Relaxed structures: P-4m2 InGaSb2(100) [zincblende (110)] on I-42d CuGaSe2(110)

3 cells of InGaSb2(100) on 2 of CuGaSe2(110), with [011] along [1-10]; the film is strained by +2.1% and +0.4% in the plane and −0.6% along its normal. The learned potential PET-MAD placed the film on the substrate, for up to three pairs of terminations. DFT then relaxed up to 6 Å on each side of the interface, with the rest of the substrate held and the rest of the film rigid, and the same atoms of each slab alone.

The interface (24 Cu, 39 Ga, 15 In, 30 Sb and 48 Se atoms), relaxed in r2SCAN+rVV10:
156
Lattice="4.6083 6.4309 0 -8.9742 6.4309 0 0 0 57.6" pbc="T T F"
Se -3.401 2.473 6.558
Se -5.584 8.904 6.558
Se -7.938 5.701 6.9
Se -1.146 5.7 6.9
Cu -1.494 3.41 7.503
Ga -5.898 6.819 7.478
Ga 0.893 6.819 7.478
Cu -3.676 9.841 7.503
Cu -6.474 9.459 8.7
Cu 0.317 9.459 8.7
Se 0.098 2.423 8.913
Se -4.485 5.522 8.908
Se 2.306 5.522 8.908
Ga -2.25 6.434 8.897
Ga 4.541 6.435 8.897
Se -2.085 8.853 8.913
Se -5.537 8.832 10.844
Se 1.254 8.832 10.844
Ga -1.067 3.226 10.868
Se -7.863 5.647 10.888
Se -1.071 5.647 10.888
Cu -5.586 6.423 10.853
Cu 1.205 6.423 10.853
Ga -3.25 9.657 10.868
Cu 0 0 12.847
Ga -4.487 3.215 12.847
Ga 2.304 3.215 12.847
Se -4.448 5.639 12.831
Se 2.343 5.639 12.831
Cu -2.183 6.431 12.847
Se 0.021 2.399 12.862
Se -2.161 8.83 12.862
Se -3.356 2.424 14.84
Cu -1.091 3.215 14.824
Se -1.07 5.615 14.809
Ga -5.579 6.431 14.824
Ga 1.213 6.431 14.824
Se -5.539 8.855 14.84
Cu -3.274 9.646 14.824
Se -3.253 12.045 14.809
Ga 0 0 16.802
Se 0.039 2.424 16.787
Cu -4.487 3.215 16.802
Cu 2.304 3.215 16.802
Se -4.466 5.615 16.818
Se 2.326 5.615 16.818
Ga -2.183 6.431 16.802
Se -2.144 8.855 16.787
Ga -1.091 3.215 18.78
Se -7.843 5.639 18.796
Se -1.052 5.639 18.796
Cu -5.579 6.431 18.78
Cu 1.213 6.431 18.78
Se -5.557 8.83 18.765
Se 1.234 8.83 18.765
Ga -3.274 9.646 18.78
Se -4.448 5.639 20.743
Se 2.343 5.639 20.743
Cu 0 0 20.758
Se 0.021 2.399 20.773
Ga -4.487 3.215 20.758
Ga 2.304 3.215 20.758
Cu -2.183 6.431 20.758
Se -2.161 8.83 20.773
Cu -1.091 3.215 22.736
Se -1.07 5.615 22.721
Ga -5.579 6.431 22.736
Ga 1.213 6.431 22.736
Cu -3.274 9.646 22.736
Se -3.253 12.045 22.721
Se -3.356 2.424 22.751
Se -5.539 8.855 22.751
Se 0.086 2.413 24.617
Se -4.461 5.605 24.73
Se 2.361 5.598 24.736
Ga -8.957 6.429 24.706
Ga -2.195 6.49 24.68
Cu 0.053 9.639 24.683
Se -2.222 8.906 24.766
Cu -6.619 9.627 24.785
Ga -1.226 3.28 26.444
Se -0.927 5.673 26.536
Se -7.836 5.657 26.737
Cu -5.527 6.364 26.746
Se 1.152 8.813 26.662
Cu 1.448 6.424 26.815
Se -5.596 8.75 26.789
Ga -3.36 9.659 26.813
Cu 4.083 6.643 28.117
Cu -2.123 6.412 28.431
Se -0.245 2.552 28.453
Se -4.338 5.574 28.674
Se -2.021 8.824 28.743
Ga 2.114 3.071 28.758
Ga -4.132 3.168 28.916
Se 2.227 5.474 28.878
In -0.502 5.956 30.345
In -0.79 0.591 30.861
In -4.827 6.649 31.059
Sb -7.12 8.234 31.073
Sb 1.303 8.283 31.096
Sb -2.473 8.161 31.363
Sb -0.593 4.873 33.026
Sb -5.118 11.499 32.98
Ga -2.861 10.093 33.105
Ga -2.87 3.43 33.184
Ga 1.679 3.472 33.179
Sb -5.095 4.919 33.208
In -0.564 6.639 35.227
Sb -2.784 8.43 35.248
In -5.048 6.74 35.33
In 3.969 6.694 35.282
Sb -7.323 8.376 35.341
Sb 1.698 8.344 35.353
Ga -2.868 3.481 37.503
Ga 1.66 3.481 37.503
Sb -5.12 4.959 37.505
Sb -0.593 4.958 37.505
Ga -2.787 9.911 37.503
Sb -5.04 11.389 37.505
In -5.081 6.701 39.714
In -0.554 6.701 39.714
In 3.973 6.701 39.714
Sb -7.337 8.393 39.712
Sb -2.81 8.393 39.712
Sb 1.718 8.393 39.712
Ga -2.868 3.481 41.921
Ga 1.66 3.481 41.921
Sb -5.12 4.959 41.922
Sb -0.593 4.958 41.922
Ga -2.787 9.911 41.921
Sb -5.04 11.389 41.922
In -5.081 6.701 44.132
In -0.554 6.701 44.132
In 3.973 6.701 44.132
Sb -7.337 8.393 44.129
Sb -2.81 8.393 44.129
Sb 1.718 8.393 44.129
Ga -2.868 3.481 46.339
Ga 1.66 3.481 46.339
Sb -5.12 4.959 46.34
Sb -0.593 4.958 46.34
Ga -2.787 9.911 46.339
Sb -5.04 11.389 46.34
Sb -7.329 8.334 48.495
Sb -2.801 8.334 48.495
Sb 1.726 8.334 48.495
In -5.074 6.627 48.648
In -0.547 6.627 48.648
In 3.981 6.627 48.648
Ga -2.859 3.909 50.207
Ga 1.669 3.909 50.207
Ga -2.778 10.34 50.207
Sb -5.118 5.091 51.046
Sb -0.591 5.091 51.046
Sb -5.037 11.522 51.046

The strained slab of P-4m2 InGaSb2(100) [zincblende (110)] alone (15 Ga, 15 In and 30 Sb atoms), relaxed in r2SCAN+rVV10:
60
Lattice="4.6083 6.4309 0 -8.9742 6.4309 0 0 0 33.6" pbc="T T F"
Sb -2.903 2.187 6.635
Sb -7.351 8.618 6.635
Sb -2.823 8.618 6.635
In -0.643 0.717 7.353
In -5.09 7.148 7.353
In -0.562 7.148 7.353
Ga -2.878 3.434 8.986
Ga 1.65 3.435 8.986
Sb -5.131 4.919 9.019
Sb -0.604 4.919 9.019
Ga -2.797 9.865 8.986
Sb -5.051 11.35 9.019
In -5.086 6.696 11.229
In -0.558 6.696 11.229
In 3.969 6.696 11.229
Sb -7.34 8.405 11.233
Sb -2.812 8.405 11.233
Sb 1.715 8.405 11.233
Ga -2.876 3.479 13.439
Ga 1.651 3.479 13.439
Sb -5.129 4.957 13.44
Sb -0.601 4.957 13.44
Ga -2.795 9.91 13.439
Sb -5.048 11.388 13.44
In -5.09 6.7 15.65
In -0.562 6.7 15.65
In 3.965 6.7 15.65
Sb -7.346 8.392 15.647
Sb -2.818 8.392 15.647
Sb 1.709 8.392 15.647
Ga -2.876 3.479 17.857
Ga 1.651 3.479 17.857
Sb -5.129 4.957 17.858
Sb -0.601 4.957 17.858
Ga -2.795 9.91 17.857
Sb -5.048 11.388 17.858
In -5.09 6.7 20.067
In -0.562 6.7 20.067
In 3.965 6.7 20.067
Sb -7.346 8.392 20.065
Sb -2.818 8.392 20.065
Sb 1.709 8.392 20.065
Ga -2.876 3.479 22.274
Ga 1.651 3.479 22.274
Sb -5.129 4.957 22.275
Sb -0.601 4.957 22.275
Ga -2.795 9.91 22.274
Sb -5.048 11.388 22.275
Sb -7.337 8.333 24.431
Sb -2.809 8.333 24.431
Sb 1.718 8.333 24.431
In -5.082 6.626 24.583
In -0.555 6.626 24.583
In 3.973 6.626 24.583
Ga -2.867 3.907 26.142
Ga 1.661 3.907 26.142
Ga -2.786 10.338 26.142
Sb -5.126 5.089 26.982
Sb -0.599 5.089 26.982
Sb -5.046 11.52 26.982

The interface (24 Cu, 39 Ga, 15 In, 30 Sb and 48 Se atoms), relaxed in r2SCAN+rVV10:
156
Lattice="4.6083 6.4309 0 -8.9742 6.4309 0 0 0 57.6" pbc="T T F"
Se -3.401 2.473 6.656
Se -5.584 8.904 6.656
Se -7.938 5.701 6.998
Se -1.146 5.7 6.998
Cu -1.494 3.41 7.602
Ga -5.898 6.819 7.576
Ga 0.893 6.819 7.576
Cu -3.676 9.841 7.602
Cu -6.474 9.459 8.798
Cu 0.317 9.459 8.798
Se 0.098 2.423 9.011
Se -4.485 5.522 9.006
Se 2.306 5.522 9.006
Ga -2.25 6.434 8.995
Ga 4.541 6.435 8.995
Se -2.085 8.853 9.011
Se -5.537 8.832 10.942
Se 1.254 8.832 10.942
Ga -1.067 3.226 10.966
Se -7.863 5.647 10.986
Se -1.071 5.647 10.986
Cu -5.586 6.423 10.951
Cu 1.205 6.423 10.951
Ga -3.25 9.657 10.966
Cu 0 0 12.945
Ga -4.487 3.215 12.945
Ga 2.304 3.215 12.945
Se -4.448 5.639 12.929
Se 2.343 5.639 12.929
Cu -2.183 6.431 12.945
Se 0.021 2.399 12.96
Se -2.161 8.83 12.96
Se -3.356 2.424 14.938
Cu -1.091 3.215 14.923
Se -1.07 5.615 14.907
Ga -5.579 6.431 14.923
Ga 1.213 6.431 14.923
Se -5.539 8.855 14.938
Cu -3.274 9.646 14.923
Se -3.253 12.045 14.907
Ga 0 0 16.9
Se 0.039 2.424 16.885
Cu -4.487 3.215 16.9
Cu 2.304 3.215 16.9
Se -4.466 5.615 16.916
Se 2.326 5.615 16.916
Ga -2.183 6.431 16.9
Se -2.144 8.855 16.885
Ga -1.091 3.215 18.878
Se -7.843 5.639 18.893
Se -1.052 5.639 18.893
Cu -5.579 6.431 18.878
Cu 1.213 6.431 18.878
Se -5.557 8.83 18.863
Se 1.234 8.83 18.863
Ga -3.274 9.646 18.878
Se -4.448 5.639 20.841
Se 2.343 5.639 20.841
Cu 0 0 20.856
Se 0.021 2.399 20.871
Ga -4.487 3.215 20.856
Ga 2.304 3.215 20.856
Cu -2.183 6.431 20.856
Se -2.161 8.83 20.871
Se -3.356 2.424 22.849
Cu -1.091 3.215 22.834
Se -1.07 5.615 22.819
Ga -5.579 6.431 22.834
Ga 1.213 6.431 22.834
Se -5.539 8.855 22.849
Cu -3.274 9.646 22.834
Se -3.253 12.045 22.819
Se -2.094 8.841 24.708
Ga -0.003 0.048 24.798
Se -0.033 2.468 24.837
Cu 2.228 3.223 24.756
Se 2.329 5.61 24.845
Ga -2.163 6.428 24.811
Cu -4.444 3.217 24.854
Se -4.435 5.61 24.851
Ga -3.41 9.709 26.524
Se -7.722 5.662 26.676
Se -5.638 8.8 26.704
Se 1.203 8.722 26.816
Ga -1.187 3.229 26.86
Se -1.047 5.657 26.853
Cu 1.292 6.327 26.913
Cu -5.336 6.406 26.97
Cu -2.679 6.628 28.327
Se -2.45 9 28.537
Se 0.165 2.354 28.732
Cu -4.207 12.726 28.689
Ga -0.065 9.457 28.765
Se 2.477 5.574 28.872
Ga -6.345 9.575 28.925
Se -4.548 5.429 29.023
Ga -7.379 6.185 30.591
Ga -3.039 6.976 30.83
Sb -0.345 7.988 30.931
Sb -5.444 8.192 30.996
Ga 1.927 6.644 31.075
Sb -0.443 1.655 31.292
Sb -2.996 5.343 33.028
In -0.7 3.777 33.091
In -0.507 9.875 33.071
Sb -2.759 11.56 33.089
Sb 1.729 5.165 33.246
In -5.016 9.906 33.165
Sb -0.633 1.813 35.203
Ga -7.376 6.67 35.268
Ga -2.863 6.734 35.311
Ga 1.709 6.772 35.349
Sb -5.118 8.161 35.336
Sb -0.565 8.185 35.306
In -0.611 3.504 37.503
Sb -2.867 5.196 37.501
Sb 1.661 5.196 37.501
In -5.058 9.934 37.503
In -0.53 9.934 37.503
Sb -2.786 11.626 37.501
Sb -0.65 1.761 39.711
Ga -7.371 6.714 39.71
Ga -2.844 6.714 39.71
Ga 1.684 6.714 39.71
Sb -5.097 8.192 39.711
Sb -0.569 8.192 39.711
In -0.611 3.504 41.921
Sb -2.867 5.196 41.918
Sb 1.661 5.196 41.918
In -5.058 9.934 41.921
In -0.53 9.934 41.921
Sb -2.786 11.626 41.918
Sb -0.65 1.761 44.129
Ga -7.371 6.714 44.128
Ga -2.844 6.714 44.128
Ga 1.684 6.714 44.128
Sb -5.097 8.192 44.129
Sb -0.569 8.192 44.129
In -0.611 3.504 46.338
Sb -2.867 5.196 46.336
Sb 1.661 5.196 46.336
In -5.058 9.934 46.338
In -0.53 9.934 46.338
Sb -2.786 11.626 46.336
Sb -0.649 1.713 48.547
Sb -5.095 8.144 48.547
Sb -0.568 8.144 48.547
Ga -7.37 6.665 48.595
Ga -2.843 6.665 48.595
Ga 1.685 6.665 48.595
In -5.123 3.952 50.205
In -0.595 3.952 50.205
In -5.042 10.383 50.205
Sb -7.383 5.397 50.951
Sb -2.855 5.397 50.951
Sb 1.672 5.397 50.951

The strained slab of P-4m2 InGaSb2(100) [zincblende (110)] alone (15 Ga, 15 In and 30 Sb atoms), relaxed in r2SCAN+rVV10:
60
Lattice="4.6083 6.4309 0 -8.9742 6.4309 0 0 0 33.6" pbc="T T F"
Sb -0.665 1.914 6.612
Sb -5.113 8.344 6.613
Sb -0.584 8.344 6.613
Ga -7.381 7.176 7.468
Ga -2.854 7.178 7.469
Ga 1.675 7.177 7.468
In -0.622 3.468 9
In -5.068 9.899 9
In -0.541 9.899 9.001
Sb -2.877 5.168 9.192
Sb 1.65 5.168 9.192
Sb -2.797 11.599 9.192
Sb -0.658 1.794 11.297
Sb -5.105 8.224 11.297
Sb -0.577 8.224 11.297
Ga -7.379 6.733 11.368
Ga -2.851 6.733 11.369
Ga 1.676 6.733 11.368
In -0.622 3.504 13.546
Sb -2.878 5.196 13.544
Sb 1.65 5.196 13.544
In -5.068 9.935 13.546
In -0.541 9.935 13.546
Sb -2.797 11.627 13.544
Sb -0.661 1.761 15.754
Ga -7.382 6.714 15.753
Ga -2.855 6.714 15.753
Ga 1.673 6.714 15.753
Sb -5.108 8.192 15.754
Sb -0.58 8.192 15.754
In -0.622 3.504 17.964
Sb -2.878 5.196 17.962
Sb 1.65 5.196 17.962
In -5.068 9.935 17.964
In -0.541 9.935 17.964
Sb -2.797 11.627 17.962
Sb -0.661 1.761 20.172
Ga -7.382 6.714 20.171
Ga -2.855 6.714 20.171
Ga 1.673 6.714 20.171
Sb -5.108 8.192 20.172
Sb -0.58 8.192 20.172
In -0.622 3.504 22.382
Sb -2.878 5.196 22.379
Sb 1.65 5.196 22.379
In -5.068 9.935 22.382
In -0.541 9.935 22.382
Sb -2.797 11.627 22.379
Sb -0.66 1.713 24.591
Ga -7.381 6.666 24.638
Ga -2.854 6.666 24.638
Ga 1.674 6.666 24.638
Sb -5.106 8.144 24.591
Sb -0.579 8.144 24.591
In -5.134 3.952 26.248
In -0.606 3.952 26.248
In -5.053 10.383 26.248
Sb -7.394 5.397 26.994
Sb -2.866 5.397 26.994
Sb 1.661 5.397 26.994
